Relaxed structures from a DFT study of gaseous CH2Ph; name: benzyl radical

They can include metastable forms and fragments. An ion may have rearranged or come apart. Learned potentials proposed many of the starting structures.

The neutral form of the molecule with SMILES [CH2]c1ccccc1 (7 C and 7 H atoms, doublet), relaxed in ωB97X-D3(BJ):
14
pbc="F F F"
C 2.323 -0.195 -0.014
C 0.917 -0.077 -0.006
C 0.077 -1.214 -0.193
C -1.305 -1.092 -0.184
C -1.907 0.16 0.011
C -1.102 1.294 0.198
C 0.281 1.184 0.191
H 2.961 0.681 0.131
H 2.804 -1.165 -0.165
H 0.541 -2.193 -0.347
H -1.929 -1.978 -0.329
H -2.996 0.252 0.017
H -1.568 2.272 0.351
H 0.903 2.071 0.337

The cation of the molecule with SMILES [CH2]c1ccccc1 (7 C and 7 H atoms, charge +1, singlet), relaxed in ωB97X-D3(BJ):
14
pbc="F F F"
C -2.274 -0.116 0.131
C -0.909 -0.047 0.052
C -0.093 -1.105 0.597
C 1.278 -1.027 0.513
C 1.864 0.095 -0.107
C 1.1 1.148 -0.651
C -0.272 1.087 -0.576
H -2.91 0.678 -0.278
H -2.775 -0.967 0.606
H -0.579 -1.963 1.072
H 1.911 -1.819 0.919
H 2.956 0.152 -0.169
H 1.598 1.998 -1.122
H -0.895 1.888 -0.986

The anion of the molecule with SMILES [CH2]c1ccccc1 (7 C and 7 H atoms, charge -1, singlet), relaxed in ωB97X-D3(BJ):
14
pbc="F F F"
C 2.144 -0.976 -0.141
C 0.88 -0.401 -0.057
C -0.346 -1.13 -0.326
C -1.599 -0.545 -0.24
C -1.776 0.808 0.117
C -0.605 1.548 0.386
C 0.659 0.987 0.306
H 2.268 -2.027 -0.423
H 3.046 -0.391 0.072
H -0.265 -2.187 -0.608
H -2.481 -1.162 -0.46
H -2.77 1.261 0.181
H -0.692 2.606 0.668
H 1.537 1.608 0.524

The neutral form of the molecule with SMILES [CH]c1ccccc1 (7 C and 6 H atoms, triplet), relaxed in ωB97X-D3(BJ):
13
pbc="F F F"
C 2.446 0.521 0.364
C 1.085 0.269 0.155
C 0.18 1.314 -0.197
C -1.166 1.048 -0.403
C -1.664 -0.256 -0.266
C -0.794 -1.298 0.081
C 0.556 -1.051 0.29
H 3.307 -0.096 0.632
H 0.567 2.331 -0.303
H -1.842 1.863 -0.674
H -2.726 -0.458 -0.43
H -1.179 -2.316 0.19
H 1.23 -1.869 0.56

The cation of the molecule with SMILES [CH]c1ccccc1 (7 C and 6 H atoms, charge +1, doublet), relaxed in ωB97X-D3(BJ):
13
pbc="F F F"
C 2.418 -0.099 0.47
C 1.093 -0.014 0.208
C 0.491 1.269 -0.084
C -0.857 1.341 -0.348
C -1.627 0.161 -0.329
C -1.072 -1.106 -0.048
C 0.272 -1.208 0.219
H 3.163 -0.864 0.717
H 1.124 2.161 -0.089
H -1.331 2.299 -0.571
H -2.7 0.229 -0.541
H -1.709 -1.993 -0.045
H 0.734 -2.175 0.441

The anion of the molecule with SMILES [CH]c1ccccc1 (7 C and 6 H atoms, charge -1, doublet), relaxed in ωB97X-D3(BJ):
13
pbc="F F F"
C 2.509 0.655 0.37
C 1.142 0.31 0.167
C 0.176 1.323 -0.185
C -1.165 1.044 -0.395
C -1.662 -0.271 -0.272
C -0.758 -1.296 0.07
C 0.587 -1.02 0.281
H 3.043 -0.298 0.629
H 0.555 2.346 -0.282
H -1.853 1.858 -0.661
H -2.723 -0.49 -0.438
H -1.121 -2.326 0.171
H 1.27 -1.835 0.547
